Relaxed structures from a DFT study of S on Mo's site at the top of the slip by 1/2[11-1] on (112) in Mo (Im-3m)

They can include metastable forms and reference structures, such as a clean host or a free molecule. Learned potentials proposed many of the starting structures, and made any amorphous part.

A guest at one site (Mo101S), relaxed in r2SCAN with the slip held:
102
Lattice="0 -8.9119 0 8.1861 4.4559 0 0.6458 -2.228 22.0509" pbc="T T T"
Mo 3.64 -6.684 0.548
Mo 0.907 -2.228 0.55
Mo 0.911 -6.685 0.553
Mo 3.638 -2.228 0.55
Mo 6.367 -2.228 0.55
Mo 6.367 2.228 0.552
Mo 1.82 -4.457 1.841
Mo 4.547 -4.458 1.84
Mo 7.277 -4.455 1.838
Mo 1.82 0.001 1.841
Mo 4.546 0.001 1.841
Mo 7.277 0 1.836
Mo 2.723 -6.685 3.135
Mo 2.723 -2.229 3.125
Mo 5.462 -2.227 3.137
Mo 8.188 -2.227 3.126
Mo 5.462 2.228 3.135
Mo 8.186 2.228 3.129
Mo 0.906 -8.913 4.425
Mo 0.904 -4.455 4.423
Mo 3.641 -4.454 4.405
Mo 6.369 -4.456 4.412
Mo 3.642 -0.003 4.408
Mo 6.367 0.002 4.41
Mo 1.828 -6.684 5.713
Mo 4.562 -6.683 5.698
Mo 1.823 -2.229 5.699
Mo 4.534 -2.228 5.702
Mo 7.255 -2.228 5.7
Mo 7.285 2.228 5.714
Mo 5.453 -4.454 6.974
Mo 2.736 -4.432 6.957
Mo 8.184 -4.422 6.989
Mo 2.74 -0.027 6.959
Mo 5.454 -0.002 6.974
Mo 8.178 -0.031 6.983
Mo 3.603 -6.682 8.247
S 1.145 -6.69 8.253
Mo 0.845 -2.228 8.267
Mo 3.616 -2.228 8.284
Mo 6.267 -2.227 8.277
Mo 6.353 2.231 8.251
Mo 1.849 -8.891 9.499
Mo 1.83 -4.481 9.488
Mo 4.558 -4.475 9.55
Mo 7.24 -4.436 9.545
Mo 7.242 -0.02 9.547
Mo 4.569 0.022 9.55
Mo 1.561 -6.681 10.958
Mo 4.279 -6.686 11.049
Mo 1.585 -2.232 11.006
Mo 4.292 -2.224 11.037
Mo 7.012 2.229 11.007
Mo 6.974 -2.231 11.086
Mo 2.454 -8.904 12.284
Mo 2.457 -4.464 12.28
Mo 5.192 -4.463 12.319
Mo 7.932 -4.46 12.316
Mo 5.197 0.009 12.321
Mo 7.93 0.002 12.318
Mo 0.653 -6.683 13.583
Mo 3.364 -6.685 13.582
Mo 6.108 -6.683 13.594
Mo 0.647 -2.229 13.588
Mo 3.37 -2.228 13.593
Mo 6.105 -2.228 13.602
Mo 1.557 -8.912 14.866
Mo 1.556 -4.456 14.867
Mo 4.281 -4.458 14.867
Mo 7.014 -4.455 14.874
Mo 4.281 0.003 14.867
Mo 7.014 -0.001 14.876
Mo 2.462 -6.683 16.152
Mo 5.193 -6.684 16.155
Mo 2.465 -2.227 16.151
Mo 5.193 -2.229 16.158
Mo 7.924 -2.229 16.16
Mo 7.925 2.228 16.158
Mo 0.646 -8.912 17.448
Mo 3.375 -8.914 17.449
Mo 0.646 -4.454 17.448
Mo 3.374 -4.455 17.448
Mo 6.103 -4.457 17.448
Mo 6.103 0.001 17.448
Mo 1.558 -6.684 18.736
Mo 4.284 -6.684 18.736
Mo 7.01 -6.684 18.738
Mo 1.555 -2.228 18.735
Mo 4.285 -2.228 18.736
Mo 7.014 -2.227 18.738
Mo 2.465 -8.911 20.023
Mo 2.465 -4.456 20.025
Mo 5.193 -4.456 20.026
Mo 7.925 -4.456 20.026
Mo 5.191 0 20.028
Mo 7.923 -0.001 20.026
Mo 0.646 -6.685 21.314
Mo 3.374 -6.684 21.311
Mo 6.106 -6.683 21.311
Mo 0.646 -2.227 21.313
Mo 3.372 -2.228 21.311
Mo 6.103 -2.23 21.31

A guest at one site (Mo101S), relaxed in r2SCAN with the slip held:
102
Lattice="0 -8.9119 0 8.1861 4.4559 0 0.6458 -2.228 22.0509" pbc="T T T"
S 0.928 -6.68 0.527
Mo 3.618 -6.685 0.544
Mo 0.905 -2.228 0.544
Mo 3.649 -2.229 0.55
Mo 6.377 -2.229 0.545
Mo 6.353 2.228 0.54
Mo 1.827 -4.461 1.818
Mo 4.547 -4.457 1.83
Mo 7.271 -4.468 1.836
Mo 1.828 0.002 1.82
Mo 4.545 0.002 1.83
Mo 7.269 0.015 1.838
Mo 2.738 -6.684 3.135
Mo 2.72 -2.228 3.102
Mo 5.451 -2.228 3.108
Mo 8.186 -2.228 3.1
Mo 5.469 2.228 3.104
Mo 8.181 2.228 3.115
Mo 0.91 -8.914 4.395
Mo 0.912 -4.454 4.394
Mo 3.638 -4.455 4.406
Mo 6.365 -4.457 4.404
Mo 3.639 -0.001 4.406
Mo 6.365 0.001 4.403
Mo 1.817 -6.685 5.692
Mo 4.543 -6.683 5.675
Mo 1.822 -2.227 5.684
Mo 4.547 -2.228 5.677
Mo 7.28 -2.227 5.674
Mo 7.278 2.227 5.689
Mo 2.727 -4.457 6.961
Mo 5.46 -4.453 6.956
Mo 8.185 -4.455 6.958
Mo 2.727 0 6.962
Mo 5.46 -0.003 6.957
Mo 8.184 -0.001 6.956
Mo 0.905 -6.683 8.242
Mo 3.643 -6.682 8.247
Mo 0.911 -2.229 8.249
Mo 3.639 -2.229 8.249
Mo 6.366 2.228 8.244
Mo 6.366 -2.228 8.253
Mo 1.825 -8.906 9.528
Mo 1.815 -4.458 9.532
Mo 4.545 -4.458 9.53
Mo 7.275 -4.455 9.535
Mo 4.549 -0.001 9.535
Mo 7.278 -0.002 9.533
Mo 1.555 -6.681 11.04
Mo 4.276 -6.685 11.038
Mo 1.557 -2.226 11.037
Mo 4.294 -2.231 11.037
Mo 7.009 -2.226 11.04
Mo 7.014 2.225 11.035
Mo 2.464 -8.914 12.315
Mo 2.466 -4.454 12.321
Mo 5.195 -4.456 12.319
Mo 7.923 -4.457 12.32
Mo 5.19 0 12.324
Mo 7.924 0.002 12.319
Mo 0.646 -6.685 13.61
Mo 3.373 -6.684 13.608
Mo 6.103 -6.683 13.606
Mo 0.645 -2.227 13.607
Mo 3.374 -2.229 13.607
Mo 6.105 -2.228 13.609
Mo 1.558 -8.912 14.884
Mo 1.553 -4.455 14.882
Mo 4.287 -4.456 14.883
Mo 7.012 -4.457 14.884
Mo 4.284 -0.001 14.878
Mo 7.01 0 14.883
Mo 2.467 -6.685 16.171
Mo 5.19 -6.685 16.171
Mo 2.466 -2.228 16.17
Mo 5.191 -2.227 16.172
Mo 7.925 -2.228 16.168
Mo 7.923 2.229 16.166
Mo 0.648 -8.912 17.453
Mo 3.37 -8.913 17.469
Mo 0.644 -4.456 17.461
Mo 3.372 -4.455 17.456
Mo 6.107 -4.456 17.47
Mo 6.107 -0.001 17.467
Mo 4.286 -6.684 18.741
Mo 7.012 -6.684 18.739
Mo 4.286 -2.228 18.74
Mo 7.012 -2.228 18.739
Mo 1.555 -6.682 18.751
Mo 1.554 -2.229 18.752
Mo 2.465 -8.913 20.045
Mo 2.473 -4.456 20.029
Mo 5.184 -4.456 20.039
Mo 7.91 -4.455 20.013
Mo 5.199 0 20.035
Mo 7.931 0.001 20.042
Mo 0.638 -6.684 21.32
Mo 3.382 -6.666 21.306
Mo 6.103 -6.684 21.314
Mo 0.638 -2.226 21.32
Mo 3.382 -2.247 21.305
Mo 6.103 -2.228 21.313

A guest at one site (Mo101S), relaxed in r2SCAN with the slip held:
102
Lattice="0 -8.9119 0 8.1861 4.4559 0 0.6458 -2.228 22.0509" pbc="T T T"
Mo 0.919 -6.682 0.533
Mo 3.637 -6.683 0.542
Mo 0.919 -2.233 0.532
Mo 3.638 -2.228 0.543
Mo 6.359 -2.241 0.55
Mo 6.359 2.243 0.551
Mo 1.83 -4.457 1.844
Mo 4.561 -4.456 1.816
Mo 7.27 -4.456 1.827
Mo 1.809 0 1.814
Mo 4.541 0.001 1.823
Mo 7.276 0 1.81
Mo 2.729 -6.684 3.117
Mo 2.73 -2.229 3.117
Mo 5.456 -2.229 3.117
Mo 8.186 -2.229 3.107
Mo 5.456 2.228 3.117
Mo 8.188 2.231 3.106
Mo 0.912 -8.913 4.395
Mo 0.908 -4.456 4.406
Mo 3.634 -4.455 4.386
Mo 6.369 -4.457 4.402
Mo 3.634 -0.001 4.392
Mo 6.372 0.001 4.388
Mo 1.818 -6.684 5.689
Mo 4.549 -6.686 5.685
Mo 1.818 -2.228 5.691
Mo 4.551 -2.226 5.685
Mo 7.275 -2.227 5.685
Mo 7.275 2.227 5.685
Mo 2.73 -4.456 6.957
Mo 5.455 -4.456 6.956
Mo 8.187 -4.456 6.958
Mo 2.732 0 6.959
Mo 5.457 0.001 6.963
Mo 8.182 0 6.956
Mo 0.909 -6.682 8.249
Mo 0.911 -2.231 8.25
Mo 3.636 -6.683 8.252
Mo 3.639 -2.23 8.25
Mo 6.367 -2.228 8.254
Mo 6.366 2.229 8.253
Mo 1.819 -8.915 9.529
Mo 1.815 -4.455 9.532
Mo 4.549 -4.457 9.533
Mo 7.277 -4.457 9.528
Mo 4.549 0 9.53
Mo 7.278 0.004 9.535
Mo 1.554 -6.688 11.035
Mo 4.283 -6.684 11.04
Mo 1.554 -2.227 11.043
Mo 4.283 -2.227 11.037
Mo 7.017 -2.229 11.038
Mo 7.013 2.231 11.041
Mo 2.465 -8.913 12.317
Mo 2.465 -4.456 12.317
Mo 5.193 -4.454 12.32
Mo 7.921 -4.453 12.321
Mo 5.195 -0.001 12.318
Mo 7.923 -0.002 12.321
Mo 0.649 -6.683 13.614
Mo 3.375 -6.685 13.607
Mo 6.1 -6.684 13.611
Mo 0.644 -2.228 13.612
Mo 3.377 -2.228 13.614
Mo 6.102 -2.227 13.614
Mo 1.556 -8.911 14.885
Mo 1.557 -4.457 14.885
Mo 4.281 -4.458 14.885
Mo 7.014 -4.456 14.88
Mo 4.282 0.002 14.885
Mo 7.014 0 14.881
Mo 2.46 -6.685 16.183
Mo 5.198 -6.683 16.178
Mo 2.463 -2.227 16.168
Mo 5.198 -2.229 16.184
Mo 7.923 -2.228 16.165
Mo 7.92 2.229 16.175
Mo 0.644 -8.915 17.464
Mo 3.376 -8.912 17.453
Mo 0.646 -4.454 17.463
Mo 3.376 -4.455 17.453
Mo 6.102 -4.455 17.453
Mo 6.103 0 17.453
Mo 4.29 -6.685 18.747
Mo 1.562 -2.227 18.743
Mo 7.002 -2.227 18.727
Mo 1.556 -6.684 18.76
Mo 7.023 -6.684 18.756
Mo 4.271 -2.228 18.754
Mo 2.473 -8.927 20.02
Mo 5.194 -4.456 20.027
Mo 7.913 -4.451 20.039
Mo 2.473 -4.443 20.021
Mo 5.195 -0.001 20.028
Mo 7.913 -0.002 20.037
S 0.646 -6.684 21.311
Mo 3.361 -6.684 21.31
Mo 6.09 -6.683 21.305
Mo 0.646 -2.228 21.311
Mo 3.388 -2.228 21.316
Mo 6.116 -2.228 21.311

A guest at one site (Mo101S), relaxed in r2SCAN with the slip held:
102
Lattice="0 -8.9119 0 8.1861 4.4559 0 0.6458 -2.228 22.0509" pbc="T T T"
Mo 0.911 -6.684 0.55
Mo 0.91 -2.229 0.548
Mo 3.635 -2.226 0.549
Mo 6.369 2.229 0.55
Mo 3.638 -6.685 0.55
Mo 6.368 -2.228 0.55
Mo 1.818 -4.456 1.842
Mo 4.549 -4.456 1.84
Mo 7.278 -4.457 1.839
Mo 1.82 0 1.842
Mo 4.547 0 1.84
Mo 7.275 0.001 1.84
Mo 2.729 -6.683 3.13
Mo 2.732 -2.23 3.132
Mo 5.455 -2.226 3.13
Mo 8.187 -2.228 3.13
Mo 5.457 2.225 3.132
Mo 8.185 2.229 3.129
Mo 0.918 -8.912 4.419
Mo 0.908 -4.456 4.423
Mo 3.639 -4.457 4.417
Mo 6.364 -4.455 4.428
Mo 3.633 0 4.417
Mo 6.37 0 4.43
Mo 1.822 -6.68 5.719
Mo 4.545 -6.692 5.708
Mo 1.822 -2.232 5.717
Mo 4.545 -2.22 5.71
Mo 7.276 -2.226 5.697
Mo 7.278 2.225 5.697
Mo 8.156 -4.454 6.94
Mo 2.737 -4.454 6.993
Mo 5.456 -4.458 6.99
Mo 5.462 0 6.981
Mo 8.208 0 7.001
Mo 2.725 -0.001 7.069
Mo 0.915 -6.699 8.261
Mo 3.645 -6.656 8.286
Mo 3.65 -2.258 8.282
Mo 0.909 -2.21 8.264
Mo 6.353 -2.228 8.264
Mo 6.358 2.227 8.262
S 1.607 -8.913 9.347
Mo 7.366 -4.457 9.534
Mo 4.621 0.005 9.514
Mo 7.222 -0.005 9.545
Mo 1.91 -4.454 9.597
Mo 4.562 -4.456 9.569
Mo 1.545 -2.094 10.95
Mo 1.545 -6.817 10.952
Mo 4.31 -2.269 11.05
Mo 6.996 -2.225 11.029
Mo 6.99 2.221 11.028
Mo 4.317 -6.638 11.052
Mo 2.476 -8.912 12.235
Mo 2.458 -4.456 12.276
Mo 5.199 -4.454 12.339
Mo 5.176 0 12.286
Mo 7.972 -0.001 12.281
Mo 7.881 -4.456 12.36
Mo 0.654 -6.685 13.563
Mo 3.368 -6.689 13.589
Mo 6.104 -6.699 13.605
Mo 0.653 -2.227 13.564
Mo 3.366 -2.223 13.591
Mo 6.102 -2.213 13.604
Mo 4.272 -0.001 14.847
Mo 1.551 -8.911 14.85
Mo 1.563 -4.457 14.856
Mo 4.28 -4.456 14.863
Mo 7.015 -4.456 14.882
Mo 7.022 0 14.851
Mo 2.462 -6.681 16.145
Mo 2.462 -2.231 16.145
Mo 5.193 -6.69 16.154
Mo 5.194 -2.223 16.154
Mo 7.924 -2.227 16.155
Mo 7.926 2.228 16.155
Mo 0.648 -8.912 17.444
Mo 3.372 -8.912 17.443
Mo 0.645 -4.456 17.439
Mo 3.376 -4.456 17.443
Mo 6.104 -4.456 17.445
Mo 6.102 0 17.438
Mo 1.555 -6.684 18.733
Mo 4.283 -6.685 18.731
Mo 7.013 -6.685 18.736
Mo 1.555 -2.228 18.733
Mo 4.284 -2.226 18.731
Mo 7.015 -2.228 18.737
Mo 2.466 -8.912 20.024
Mo 2.465 -4.455 20.022
Mo 5.193 -4.458 20.023
Mo 7.923 -4.456 20.023
Mo 5.194 0.001 20.021
Mo 7.92 -0.001 20.022
Mo 0.646 -6.684 21.311
Mo 3.375 -6.685 21.312
Mo 6.102 -6.683 21.311
Mo 0.648 -2.228 21.312
Mo 3.374 -2.228 21.312
Mo 6.101 -2.229 21.312

A guest at one site (Mo101S), relaxed in r2SCAN with the slip held:
102
Lattice="0 -8.9119 0 8.1861 4.4559 0 0.6458 -2.228 22.0509" pbc="T T T"
Mo 0.913 -6.684 0.547
Mo 3.639 -6.684 0.543
Mo 0.908 -2.228 0.543
Mo 3.638 -2.227 0.545
Mo 6.362 -2.229 0.542
Mo 6.369 2.229 0.545
Mo 1.82 -4.455 1.832
Mo 4.544 -4.462 1.826
Mo 7.278 -4.454 1.825
Mo 1.821 -0.001 1.833
Mo 4.545 0.006 1.827
Mo 7.278 -0.001 1.826
Mo 2.718 -6.686 3.134
Mo 2.732 -2.228 3.114
Mo 5.46 -2.228 3.125
Mo 8.182 -2.226 3.102
Mo 5.463 2.228 3.123
Mo 8.19 2.228 3.121
Mo 0.906 -8.914 4.405
Mo 0.907 -4.453 4.405
Mo 3.641 -4.452 4.395
Mo 6.366 -4.451 4.394
Mo 3.643 -0.005 4.397
Mo 6.365 -0.004 4.394
Mo 1.809 -6.685 5.682
Mo 4.55 -6.683 5.677
Mo 1.823 -2.228 5.695
Mo 4.537 -2.229 5.705
Mo 7.286 -2.228 5.685
Mo 7.282 2.229 5.699
Mo 2.73 -4.482 6.939
Mo 5.461 -4.437 6.947
Mo 2.732 0.025 6.936
Mo 5.464 -0.02 6.95
Mo 8.179 -4.459 6.958
Mo 8.178 0.004 6.954
Mo 3.724 -6.685 8.194
Mo 0.996 -2.225 8.23
Mo 6.369 2.229 8.239
Mo 3.657 -2.228 8.258
Mo 6.435 -2.227 8.252
S 0.648 -6.686 8.985
Mo 1.864 -8.846 9.511
Mo 7.248 -4.566 9.519
Mo 1.852 -4.525 9.509
Mo 4.529 -4.459 9.515
Mo 4.529 0.001 9.518
Mo 7.264 0.115 9.518
Mo 4.263 -6.683 11.043
Mo 1.492 -2.233 10.983
Mo 4.32 -2.226 11.016
Mo 6.991 -2.228 11.039
Mo 7.02 2.229 11.043
Mo 1.617 -6.683 11.17
Mo 2.465 -8.922 12.293
Mo 7.922 -4.458 12.327
Mo 2.468 -4.448 12.293
Mo 5.193 -4.444 12.31
Mo 5.197 -0.009 12.312
Mo 7.917 0 12.327
Mo 0.65 -6.684 13.61
Mo 3.395 -6.684 13.629
Mo 6.095 -6.683 13.612
Mo 0.647 -2.229 13.592
Mo 3.362 -2.228 13.582
Mo 6.099 -2.228 13.598
Mo 1.558 -8.914 14.874
Mo 1.557 -4.453 14.874
Mo 4.282 -4.452 14.875
Mo 7.013 -4.453 14.874
Mo 4.28 -0.003 14.874
Mo 7.014 -0.004 14.876
Mo 2.464 -6.683 16.163
Mo 5.199 -6.685 16.167
Mo 2.464 -2.227 16.156
Mo 5.191 -2.228 16.16
Mo 7.92 -2.228 16.169
Mo 7.922 2.228 16.164
Mo 0.645 -8.914 17.448
Mo 0.646 -4.454 17.45
Mo 3.376 -4.455 17.45
Mo 3.376 -8.913 17.452
Mo 6.102 -4.455 17.45
Mo 6.102 0 17.45
Mo 1.556 -6.683 18.738
Mo 4.284 -6.684 18.738
Mo 7.011 -6.685 18.737
Mo 1.555 -2.228 18.734
Mo 4.284 -2.228 18.736
Mo 7.015 -2.227 18.736
Mo 2.464 -8.912 20.022
Mo 2.464 -4.455 20.025
Mo 5.194 -4.456 20.021
Mo 7.926 -4.456 20.025
Mo 5.192 -0.001 20.026
Mo 7.922 0.001 20.024
Mo 0.645 -6.686 21.308
Mo 3.374 -6.683 21.305
Mo 6.104 -6.683 21.308
Mo 0.646 -2.226 21.308
Mo 3.373 -2.23 21.306
Mo 6.104 -2.229 21.307

A guest at one site (Mo101S), relaxed in r2SCAN with the slip held:
102
Lattice="0 -8.9119 0 8.1861 4.4559 0 0.6458 -2.228 22.0509" pbc="T T T"
Mo 0.912 -6.683 0.557
Mo 3.64 -6.685 0.561
Mo 0.911 -2.228 0.556
Mo 3.639 -2.227 0.561
Mo 6.363 -2.223 0.56
Mo 6.364 2.223 0.561
Mo 1.819 -4.456 1.849
Mo 4.548 -4.456 1.843
Mo 1.816 0.001 1.839
Mo 7.287 -4.456 1.859
Mo 4.537 -0.001 1.868
Mo 7.28 0 1.857
Mo 2.723 -6.681 3.14
Mo 2.724 -2.231 3.14
Mo 5.465 -2.235 3.125
Mo 8.184 -2.23 3.127
Mo 5.463 2.234 3.126
Mo 8.185 2.231 3.128
Mo 0.905 -8.912 4.431
Mo 0.912 -4.455 4.441
Mo 3.641 -4.456 4.416
Mo 6.354 -4.457 4.428
Mo 3.651 -0.001 4.397
Mo 6.366 0 4.425
Mo 1.813 -6.68 5.709
Mo 4.552 -6.667 5.685
Mo 1.816 -2.229 5.712
Mo 4.553 -2.247 5.683
Mo 7.277 -2.223 5.708
Mo 7.277 2.221 5.708
Mo 2.714 -4.453 6.986
Mo 5.455 -4.453 6.977
Mo 8.163 -4.453 6.969
Mo 5.403 0.002 6.98
Mo 8.169 0.002 6.974
S 2.84 -0.013 7.225
Mo 3.655 -6.701 8.24
Mo 0.892 -6.645 8.257
Mo 0.883 -2.263 8.259
Mo 3.659 -2.216 8.251
Mo 6.369 -2.214 8.266
Mo 6.371 2.214 8.265
Mo 1.779 -8.91 9.475
Mo 4.561 -4.462 9.517
Mo 7.284 -4.451 9.544
Mo 7.26 -0.002 9.544
Mo 1.839 -4.457 9.555
Mo 4.565 0.002 9.624
Mo 1.556 -6.721 11.033
Mo 4.281 -6.632 11.039
Mo 4.278 -2.281 11.042
Mo 1.571 -2.194 11.03
Mo 7.015 -2.237 11.048
Mo 7.004 2.241 11.045
Mo 2.477 -8.913 12.294
Mo 2.444 -4.456 12.341
Mo 5.193 -4.455 12.326
Mo 7.915 -4.456 12.327
Mo 5.193 0.001 12.289
Mo 7.941 0.001 12.311
Mo 0.643 -6.69 13.609
Mo 3.376 -6.689 13.604
Mo 6.104 -6.687 13.611
Mo 0.644 -2.222 13.606
Mo 3.376 -2.222 13.605
Mo 6.103 -2.225 13.611
Mo 1.558 -8.913 14.879
Mo 1.558 -4.456 14.882
Mo 4.284 -4.455 14.887
Mo 7.012 -4.457 14.887
Mo 4.281 0 14.884
Mo 7.011 0.001 14.874
Mo 2.463 -6.681 16.17
Mo 5.194 -6.685 16.167
Mo 2.462 -2.23 16.171
Mo 5.195 -2.226 16.17
Mo 7.924 -2.229 16.17
Mo 7.925 2.228 16.171
Mo 0.646 -8.911 17.46
Mo 3.376 -8.91 17.456
Mo 0.642 -4.457 17.459
Mo 3.374 -4.456 17.459
Mo 6.103 -4.457 17.462
Mo 6.106 -0.001 17.458
Mo 1.556 -6.685 18.747
Mo 4.285 -6.685 18.748
Mo 7.012 -6.684 18.749
Mo 1.558 -2.227 18.748
Mo 4.284 -2.226 18.745
Mo 7.01 -2.228 18.753
Mo 2.464 -8.913 20.038
Mo 2.465 -4.454 20.035
Mo 5.192 -4.456 20.035
Mo 7.925 -4.458 20.035
Mo 5.192 0.001 20.034
Mo 7.924 0.002 20.034
Mo 0.645 -6.684 21.324
Mo 3.373 -6.683 21.323
Mo 6.105 -6.684 21.325
Mo 0.643 -2.229 21.325
Mo 3.377 -2.228 21.329
Mo 6.106 -2.228 21.318

A guest at one site (Mo101S), relaxed in r2SCAN with the slip held:
102
Lattice="0 -8.9119 0 8.1861 4.4559 0 0.6458 -2.228 22.0509" pbc="T T T"
S 0.926 -6.684 0.467
Mo 3.617 -6.684 0.545
Mo 0.905 -2.228 0.547
Mo 6.378 -2.228 0.546
Mo 6.354 2.228 0.542
Mo 3.65 -2.228 0.551
Mo 1.827 -4.459 1.821
Mo 4.547 -4.457 1.833
Mo 7.271 -4.467 1.842
Mo 1.827 0 1.821
Mo 4.545 0.002 1.832
Mo 7.27 0.013 1.842
Mo 2.735 -6.684 3.135
Mo 2.72 -2.228 3.103
Mo 5.452 -2.228 3.11
Mo 8.186 -2.228 3.107
Mo 5.47 2.228 3.106
Mo 8.181 2.228 3.118
Mo 0.911 -8.914 4.397
Mo 0.913 -4.453 4.396
Mo 3.638 -4.456 4.408
Mo 6.364 -4.458 4.407
Mo 3.639 0 4.408
Mo 6.364 0.002 4.406
Mo 1.818 -6.685 5.696
Mo 4.542 -6.683 5.677
Mo 1.822 -2.227 5.686
Mo 4.546 -2.228 5.679
Mo 7.281 -2.227 5.673
Mo 7.278 2.227 5.691
Mo 2.728 -4.457 6.963
Mo 5.461 -4.452 6.959
Mo 8.185 -4.455 6.959
Mo 2.727 0 6.965
Mo 5.46 -0.003 6.96
Mo 8.185 -0.001 6.958
Mo 0.904 -6.683 8.244
Mo 3.644 -6.682 8.249
Mo 6.366 2.228 8.246
Mo 0.911 -2.229 8.251
Mo 3.639 -2.229 8.251
Mo 6.365 -2.228 8.256
Mo 1.823 -8.908 9.53
Mo 1.816 -4.458 9.534
Mo 4.546 -4.457 9.532
Mo 7.276 -4.455 9.536
Mo 4.549 -0.001 9.536
Mo 7.277 -0.001 9.536
Mo 1.556 -6.682 11.042
Mo 4.277 -6.684 11.04
Mo 1.556 -2.227 11.039
Mo 4.292 -2.231 11.038
Mo 7.009 -2.226 11.042
Mo 7.014 2.226 11.037
Mo 2.464 -8.914 12.317
Mo 2.466 -4.454 12.322
Mo 5.194 -4.456 12.321
Mo 7.923 -4.456 12.322
Mo 5.19 0 12.325
Mo 7.924 0.001 12.321
Mo 0.646 -6.685 13.611
Mo 3.373 -6.684 13.61
Mo 6.104 -6.683 13.608
Mo 0.645 -2.227 13.609
Mo 3.374 -2.229 13.609
Mo 6.105 -2.228 13.61
Mo 1.557 -8.911 14.885
Mo 1.554 -4.455 14.884
Mo 4.287 -4.456 14.884
Mo 7.013 -4.457 14.886
Mo 4.284 -0.001 14.88
Mo 7.01 0 14.884
Mo 2.467 -6.685 16.173
Mo 5.19 -6.684 16.173
Mo 2.466 -2.228 16.171
Mo 5.191 -2.227 16.174
Mo 7.925 -2.228 16.17
Mo 7.923 2.229 16.168
Mo 0.649 -8.912 17.456
Mo 3.37 -8.913 17.466
Mo 0.643 -4.456 17.462
Mo 3.371 -4.455 17.458
Mo 6.105 -4.456 17.471
Mo 6.107 -0.001 17.468
Mo 4.285 -6.685 18.743
Mo 7.012 -6.684 18.741
Mo 4.285 -2.227 18.742
Mo 7.012 -2.227 18.741
Mo 1.555 -6.682 18.752
Mo 1.554 -2.23 18.753
Mo 2.465 -8.913 20.048
Mo 2.473 -4.456 20.031
Mo 5.185 -4.457 20.039
Mo 7.907 -4.455 20.013
Mo 5.2 0 20.037
Mo 7.931 0 20.043
Mo 0.638 -6.686 21.321
Mo 3.383 -6.664 21.311
Mo 6.103 -6.684 21.316
Mo 0.639 -2.224 21.322
Mo 3.384 -2.249 21.309
Mo 6.103 -2.228 21.316

A guest at one site (Mo101S), relaxed in r2SCAN with the slip held:
102
Lattice="0 -8.9119 0 8.1861 4.4559 0 0.6458 -2.228 22.0509" pbc="T T T"
Mo 0.919 -6.679 0.546
Mo 0.919 -2.236 0.544
Mo 3.638 -6.684 0.553
Mo 3.639 -2.228 0.554
Mo 6.358 -2.245 0.556
Mo 6.357 2.248 0.558
Mo 4.558 -4.456 1.83
Mo 7.27 -4.457 1.839
Mo 1.808 0 1.829
Mo 4.54 0.001 1.835
Mo 7.276 0 1.82
Mo 1.835 -4.457 1.859
Mo 2.728 -6.685 3.13
Mo 2.729 -2.227 3.129
Mo 5.458 -2.227 3.129
Mo 8.185 -2.23 3.121
Mo 5.457 2.226 3.129
Mo 8.187 2.231 3.12
Mo 0.912 -8.913 4.409
Mo 0.907 -4.456 4.417
Mo 3.636 -4.455 4.399
Mo 6.37 -4.457 4.414
Mo 3.634 -0.001 4.406
Mo 6.37 0.001 4.408
Mo 1.818 -6.684 5.701
Mo 4.549 -6.684 5.698
Mo 1.818 -2.229 5.703
Mo 4.551 -2.228 5.698
Mo 7.276 -2.227 5.699
Mo 7.276 2.227 5.699
Mo 2.729 -4.457 6.969
Mo 5.455 -4.457 6.969
Mo 8.187 -4.456 6.971
Mo 2.731 0 6.971
Mo 5.457 0.002 6.975
Mo 8.183 0 6.971
Mo 0.909 -6.681 8.262
Mo 3.636 -6.683 8.265
Mo 0.912 -2.231 8.262
Mo 3.64 -2.23 8.262
Mo 6.366 -2.227 8.266
Mo 6.367 2.229 8.265
Mo 1.82 -8.917 9.541
Mo 1.815 -4.454 9.544
Mo 4.55 -4.458 9.546
Mo 7.278 -4.457 9.54
Mo 4.548 0 9.542
Mo 7.275 0.005 9.549
Mo 1.554 -6.689 11.047
Mo 4.281 -2.226 11.048
Mo 4.284 -6.684 11.053
Mo 1.554 -2.227 11.056
Mo 7.021 -2.23 11.05
Mo 7.011 2.233 11.054
Mo 2.465 -8.913 12.329
Mo 2.465 -4.456 12.328
Mo 5.192 -4.453 12.333
Mo 7.92 -4.452 12.333
Mo 5.196 -0.001 12.329
Mo 7.922 -0.003 12.333
Mo 0.651 -6.684 13.627
Mo 3.375 -6.686 13.619
Mo 6.101 -6.684 13.623
Mo 0.644 -2.228 13.624
Mo 3.377 -2.227 13.626
Mo 6.1 -2.228 13.625
Mo 1.556 -8.911 14.897
Mo 1.557 -4.456 14.897
Mo 4.281 -4.459 14.896
Mo 7.014 -4.456 14.891
Mo 4.282 0.003 14.897
Mo 7.014 0 14.893
Mo 2.458 -6.685 16.199
Mo 5.198 -6.683 16.191
Mo 2.464 -2.227 16.18
Mo 5.199 -2.229 16.196
Mo 7.922 -2.227 16.175
Mo 7.92 2.229 16.187
Mo 0.643 -8.915 17.476
Mo 3.378 -8.914 17.464
Mo 0.645 -4.454 17.475
Mo 3.377 -4.453 17.464
Mo 6.102 -4.454 17.464
Mo 6.103 -0.001 17.464
Mo 7.007 -2.228 18.742
Mo 1.557 -6.684 18.762
Mo 4.288 -6.685 18.758
Mo 7.021 -6.684 18.771
Mo 1.561 -2.227 18.754
Mo 4.27 -2.228 18.767
Mo 2.472 -8.923 20.025
Mo 5.195 -4.455 20.038
Mo 7.914 -4.456 20.049
Mo 2.472 -4.447 20.026
Mo 5.196 -0.001 20.039
Mo 7.914 0.003 20.048
Mo 3.359 -6.684 21.323
Mo 6.087 -6.684 21.318
Mo 0.647 -2.228 21.321
Mo 3.386 -2.229 21.329
Mo 6.119 -2.228 21.325
S 0.65 -6.682 21.443
